Relaxed point defects in SrSiO3 (Pm-3m)

Each is one defect in a periodic cell, named by the atoms that it adds and removes. Nearby atoms may have rearranged, and its site needn't be the most stable one. Unless it was free, the lattice is the bulk crystal's, which may come from another functional.

Y in place of one Si atom (O48Si15Sr16Y, charge -1), loosely relaxed in r2SCAN:
80
Lattice="7.3156 7.3156 0 7.3156 0 -7.3156 0 7.3156 -7.3156" pbc="T T T"
Y 9.144 9.142 -12.803
Si 12.802 12.8 -12.803
Sr 7.296 3.674 -10.956
O 5.486 5.485 -10.96
Sr 3.676 7.294 -10.955
Sr 7.298 7.297 -10.958
Sr 10.989 10.989 -10.957
O 9.144 9.144 -10.72
O 5.486 3.669 -9.145
O 3.672 5.484 -9.145
Si 5.486 5.484 -9.145
O 7.302 5.484 -9.145
Si 9.144 5.485 -9.145
O 5.486 7.299 -9.145
O 9.144 7.287 -9.113
Si 5.486 9.142 -9.145
O 7.288 9.142 -9.112
Si 9.144 9.142 -9.068
O 10.999 9.142 -9.112
Si 12.802 9.142 -9.145
O 9.144 10.998 -9.111
Si 9.144 12.8 -9.145
Sr 3.676 3.675 -7.335
Sr 7.298 3.672 -7.332
O 5.486 5.484 -7.33
O 9.144 5.517 -7.343
Sr 3.674 7.296 -7.334
Sr 7.296 7.295 -7.334
Sr 10.992 7.295 -7.335
O 5.519 9.143 -7.343
O 9.144 9.142 -7.3
O 12.769 9.142 -7.343
Sr 7.296 10.99 -7.335
O 9.144 12.766 -7.343
Si 5.409 1.827 -5.487
O 7.062 1.826 -5.487
O 5.453 3.682 -5.487
O 9.144 3.909 -5.485
Si 1.828 5.407 -5.487
O 3.684 5.451 -5.487
Si 5.486 5.485 -5.487
O 7.288 5.517 -5.488
O 10.999 5.517 -5.488
Si 9.144 5.562 -5.487
O 1.828 7.06 -5.489
O 5.519 7.287 -5.487
O 9.144 7.33 -5.487
O 12.769 7.287 -5.488
O 3.91 9.142 -5.487
Si 5.563 9.142 -5.487
O 7.331 9.142 -5.487
Si 9.144 9.142 -5.487
O 10.957 9.142 -5.487
O 5.519 10.998 -5.488
O 9.144 10.955 -5.487
O 7.288 12.767 -5.487
O 9.144 9.142 -3.675
O 5.453 1.827 -3.632
Sr 3.676 3.674 -3.64
Sr 7.299 3.672 -3.642
O 1.828 5.452 -3.632
O 5.486 5.485 -3.645
O 9.144 5.518 -3.632
Sr 3.674 7.296 -3.641
Sr 7.296 7.294 -3.64
O 5.519 9.142 -3.631
Si 1.828 1.827 -1.907
O 3.684 1.828 -1.862
O 1.828 3.682 -1.862
O 9.144 7.286 -1.863
O 7.288 9.143 -1.862
O 5.486 3.67 -1.829
O 3.671 5.484 -1.829
Si 5.486 5.485 -1.83
O 7.301 5.484 -1.83
O 5.486 7.299 -1.829
O 1.828 1.824 -0.255
Sr 3.674 3.672 -0.017
O 5.486 5.484 -0.014
Sr 7.298 7.296 -0.018

Y in place of one Si atom (O48Si15Sr16Y, charge +1, atomic moments summing to 1.8 μB), loosely relaxed in r2SCAN:
80
Lattice="7.3156 7.3156 0 7.3156 0 -7.3156 0 7.3156 -7.3156" pbc="T T T"
Y 9.142 9.142 -12.803
Si 12.802 12.8 -12.803
O 5.487 5.484 -10.965
Sr 7.3 3.678 -10.949
Sr 3.673 7.285 -10.948
Sr 7.299 7.286 -10.949
Sr 10.988 10.998 -10.943
O 9.144 9.141 -10.715
O 5.487 3.666 -9.144
O 3.671 5.485 -9.144
Si 5.485 5.485 -9.145
O 7.302 5.485 -9.145
Si 9.144 5.484 -9.145
O 5.487 7.304 -9.145
O 9.143 7.288 -9.112
Si 5.486 9.143 -9.145
O 7.288 9.142 -9.114
Si 9.144 9.146 -9.059
O 11.001 9.142 -9.114
Si 12.802 9.143 -9.145
O 9.143 10.995 -9.111
Si 9.144 12.799 -9.145
Sr 3.673 3.683 -7.344
Sr 7.299 3.682 -7.343
O 5.487 5.484 -7.324
O 9.144 5.519 -7.341
Sr 3.674 7.288 -7.345
Sr 7.299 7.291 -7.34
Sr 10.988 7.29 -7.343
O 5.523 9.143 -7.343
O 9.144 9.142 -7.3
O 12.764 9.143 -7.343
Sr 7.299 10.996 -7.341
O 9.143 12.766 -7.34
Si 5.391 1.827 -5.487
O 7.047 1.827 -5.487
O 5.448 3.682 -5.487
O 9.144 3.917 -5.488
Si 1.829 5.396 -5.49
O 3.685 5.452 -5.487
Si 5.486 5.484 -5.487
O 7.287 5.516 -5.488
O 11.001 5.516 -5.488
Si 9.144 5.573 -5.485
O 1.829 7.053 -5.487
O 5.523 7.286 -5.487
O 9.144 7.33 -5.488
O 12.764 7.286 -5.487
O 3.924 9.142 -5.487
Si 5.58 9.142 -5.487
O 7.332 9.142 -5.487
Si 9.143 9.142 -5.487
O 10.955 9.142 -5.487
O 5.523 10.998 -5.487
O 9.144 10.955 -5.487
O 7.287 12.768 -5.487
O 9.144 9.142 -3.674
O 5.448 1.826 -3.632
Sr 3.672 3.68 -3.631
Sr 7.3 3.68 -3.631
O 1.827 5.45 -3.634
O 5.487 5.484 -3.65
O 9.143 5.519 -3.635
Sr 3.674 7.284 -3.63
Sr 7.299 7.287 -3.634
O 5.523 9.142 -3.632
Si 1.829 1.823 -1.916
O 3.685 1.826 -1.861
O 1.828 3.68 -1.863
O 9.143 7.288 -1.863
O 7.288 9.142 -1.861
O 5.487 3.666 -1.83
O 3.67 5.485 -1.829
Si 5.486 5.485 -1.829
O 7.301 5.485 -1.829
O 5.487 7.304 -1.83
O 1.829 1.827 -0.26
Sr 3.674 3.684 -0.03
O 5.487 5.485 -0.009
Sr 7.299 7.29 -0.027

Y in place of one Si atom (O48Si15Sr16Y, charge +3), relaxed in r2SCAN:
80
Lattice="7.3156 7.3156 0 7.3156 0 -7.3156 0 7.3156 -7.3156" pbc="T T T"
Y 9.148 9.145 -12.803
Si 12.805 12.802 -12.805
Sr 7.296 3.676 -10.953
O 5.489 5.486 -10.966
Sr 3.683 7.291 -10.951
Sr 7.291 7.29 -10.95
Sr 10.999 10.995 -10.95
O 9.148 9.136 -10.707
O 5.489 3.668 -9.146
O 3.67 5.486 -9.146
Si 5.489 5.486 -9.147
O 7.308 5.487 -9.146
Si 9.148 5.486 -9.145
O 5.489 7.305 -9.146
O 9.148 7.285 -9.109
Si 5.49 9.144 -9.145
O 7.293 9.144 -9.113
O 11.003 9.144 -9.113
Si 12.805 9.144 -9.145
Si 9.148 9.151 -9.052
O 9.147 10.999 -9.112
Si 9.148 12.801 -9.144
Sr 3.683 3.682 -7.341
Sr 7.292 3.683 -7.342
O 5.489 5.486 -7.327
O 9.148 5.524 -7.345
Sr 3.686 7.292 -7.342
Sr 7.295 7.296 -7.337
Sr 11.001 7.296 -7.338
O 5.528 9.145 -7.345
O 9.148 9.144 -7.301
O 12.768 9.145 -7.344
Sr 7.297 10.998 -7.34
O 9.147 12.768 -7.34
Si 5.391 1.828 -5.488
O 7.048 1.829 -5.488
O 5.453 3.686 -5.488
O 9.149 3.927 -5.494
Si 1.832 5.39 -5.494
O 3.687 5.453 -5.487
Si 5.49 5.487 -5.489
O 7.293 5.52 -5.489
O 11.003 5.52 -5.488
Si 9.147 5.583 -5.481
O 1.833 7.046 -5.481
O 5.527 7.288 -5.488
O 9.148 7.332 -5.489
O 12.768 7.288 -5.488
O 3.932 9.144 -5.488
Si 5.589 9.144 -5.487
O 7.337 9.144 -5.488
Si 9.148 9.144 -5.488
O 10.958 9.144 -5.488
O 5.527 11.001 -5.488
O 9.148 10.957 -5.487
O 7.293 12.769 -5.487
O 5.491 5.485 -3.651
O 9.148 9.145 -3.675
O 5.453 1.828 -3.63
Sr 3.684 3.677 -3.638
Sr 7.296 3.679 -3.635
O 1.832 5.451 -3.629
O 9.148 5.522 -3.634
Sr 3.689 7.29 -3.634
Sr 7.297 7.292 -3.636
O 5.528 9.144 -3.63
Si 1.833 1.821 -1.925
O 3.687 1.829 -1.863
O 1.832 3.688 -1.865
O 9.148 7.29 -1.863
O 7.293 9.144 -1.862
O 5.491 3.668 -1.831
O 3.672 5.487 -1.831
Si 5.49 5.486 -1.831
O 7.31 5.487 -1.831
O 5.491 7.305 -1.83
O 1.832 1.836 -0.269
Sr 3.688 3.683 -0.027
O 5.492 5.486 -0.012
Sr 7.294 7.292 -0.025

Y in place of one Si atom (O48Si15Sr16Y, atomic moments summing to 0.9 μB), loosely relaxed in r2SCAN:
80
Lattice="7.3156 7.3156 0 7.3156 0 -7.3156 0 7.3156 -7.3156" pbc="T T T"
Y 9.138 9.141 -12.805
Si 12.797 12.798 -12.803
Sr 7.293 3.673 -10.951
O 5.482 5.483 -10.965
Sr 7.293 7.293 -10.951
Sr 3.669 7.291 -10.949
Sr 10.984 10.991 -10.948
O 9.139 9.142 -10.721
O 5.482 3.666 -9.144
O 3.668 5.482 -9.145
Si 5.483 5.482 -9.146
O 7.297 5.482 -9.145
Si 9.14 5.482 -9.146
O 5.482 7.299 -9.146
O 9.139 7.286 -9.114
Si 5.481 9.14 -9.146
O 7.283 9.141 -9.114
Si 9.139 9.141 -9.066
O 10.995 9.141 -9.114
Si 12.797 9.14 -9.146
O 9.139 10.996 -9.113
Si 9.139 12.798 -9.146
Sr 3.667 3.673 -7.341
Sr 7.296 3.67 -7.339
O 5.482 5.481 -7.327
O 9.139 5.516 -7.34
Sr 3.667 7.29 -7.344
Sr 7.294 7.292 -7.341
Sr 10.984 7.292 -7.342
O 5.516 9.14 -7.343
O 9.139 9.14 -7.3
O 12.761 9.14 -7.343
Sr 7.295 10.988 -7.341
O 9.139 12.763 -7.342
Si 5.395 1.824 -5.488
O 7.049 1.824 -5.488
O 5.446 3.681 -5.488
O 9.139 3.91 -5.485
Si 1.824 5.4 -5.488
O 3.68 5.45 -5.489
Si 5.481 5.482 -5.488
O 7.282 5.515 -5.488
O 10.995 5.515 -5.488
Si 9.139 5.565 -5.487
O 1.823 7.054 -5.49
O 5.516 7.283 -5.489
O 9.139 7.327 -5.488
O 12.761 7.283 -5.489
O 3.912 9.14 -5.488
Si 5.567 9.14 -5.488
O 7.326 9.14 -5.488
Si 9.139 9.14 -5.488
O 10.951 9.14 -5.488
O 5.516 10.997 -5.488
O 9.139 10.953 -5.488
O 7.282 12.766 -5.489
O 9.139 9.14 -3.675
O 5.445 1.825 -3.633
Sr 3.669 3.673 -3.635
Sr 7.294 3.674 -3.633
O 1.823 5.449 -3.635
O 5.48 5.482 -3.649
O 9.139 5.517 -3.634
Sr 3.67 7.292 -3.634
Sr 7.293 7.291 -3.634
O 5.516 9.141 -3.633
Si 1.824 1.824 -1.91
O 3.679 1.824 -1.862
O 1.823 3.679 -1.863
O 9.139 7.284 -1.864
O 7.282 9.14 -1.862
O 5.48 3.666 -1.829
O 3.665 5.482 -1.83
Si 5.48 5.483 -1.83
O 7.295 5.482 -1.83
O 5.48 7.299 -1.83
O 1.824 1.822 -0.255
Sr 3.668 3.671 -0.025
O 5.48 5.482 -0.011
Sr 7.296 7.292 -0.027

Y in place of one Si atom (O48Si15Sr16Y, charge +2, atomic moments summing to 2.7 μB), loosely relaxed in r2SCAN:
80
Lattice="7.3156 7.3156 0 7.3156 0 -7.3156 0 7.3156 -7.3156" pbc="T T T"
Y 9.148 9.143 -12.804
Si 12.805 12.802 -12.804
Sr 7.287 3.678 -10.95
O 5.487 5.486 -10.967
Sr 3.682 7.288 -10.949
Sr 7.283 7.289 -10.95
Sr 11.001 11 -10.947
O 9.148 9.128 -10.706
O 5.487 3.668 -9.146
O 3.669 5.487 -9.145
Si 5.487 5.487 -9.146
O 7.309 5.487 -9.146
Si 9.147 5.486 -9.145
O 5.487 7.307 -9.145
O 9.148 7.284 -9.108
Si 5.49 9.145 -9.145
O 7.294 9.142 -9.112
O 11.002 9.142 -9.112
Si 12.806 9.145 -9.145
Si 9.148 9.155 -9.05
O 9.148 10.997 -9.111
Si 9.147 12.803 -9.146
Sr 3.686 3.684 -7.343
Sr 7.284 3.685 -7.344
O 5.487 5.488 -7.326
O 9.148 5.526 -7.347
Sr 3.684 7.291 -7.344
Sr 7.288 7.294 -7.339
Sr 11.008 7.294 -7.338
O 5.526 9.145 -7.344
O 9.148 9.141 -7.3
O 12.77 9.144 -7.344
Sr 7.294 11 -7.343
O 9.148 12.767 -7.339
Si 5.395 1.828 -5.487
O 7.054 1.829 -5.487
O 5.455 3.684 -5.488
O 9.148 3.925 -5.503
Si 1.832 5.39 -5.497
O 3.686 5.452 -5.485
Si 5.49 5.486 -5.489
O 7.294 5.52 -5.491
O 11.001 5.52 -5.491
Si 9.148 5.582 -5.477
O 1.832 7.046 -5.473
O 5.526 7.288 -5.488
O 9.148 7.332 -5.492
O 12.771 7.288 -5.488
O 3.927 9.144 -5.488
Si 5.585 9.144 -5.487
O 7.336 9.144 -5.488
Si 9.148 9.143 -5.487
O 10.96 9.144 -5.488
O 5.525 11 -5.488
O 9.148 10.956 -5.484
O 7.294 12.767 -5.485
O 5.492 5.487 -3.651
O 9.148 9.148 -3.675
O 5.454 1.827 -3.631
Sr 3.694 3.678 -3.636
Sr 7.294 3.685 -3.63
O 1.832 5.449 -3.629
O 9.148 5.52 -3.636
Sr 3.697 7.289 -3.635
Sr 7.298 7.288 -3.634
O 5.526 9.143 -3.631
Si 1.832 1.818 -1.924
O 3.686 1.831 -1.863
O 1.833 3.689 -1.87
O 9.148 7.292 -1.863
O 7.294 9.146 -1.863
O 5.492 3.668 -1.831
O 3.671 5.487 -1.831
Si 5.492 5.487 -1.831
O 7.311 5.487 -1.83
O 5.493 7.307 -1.83
O 1.832 1.846 -0.269
Sr 3.697 3.685 -0.028
O 5.492 5.488 -0.011
Sr 7.296 7.29 -0.029
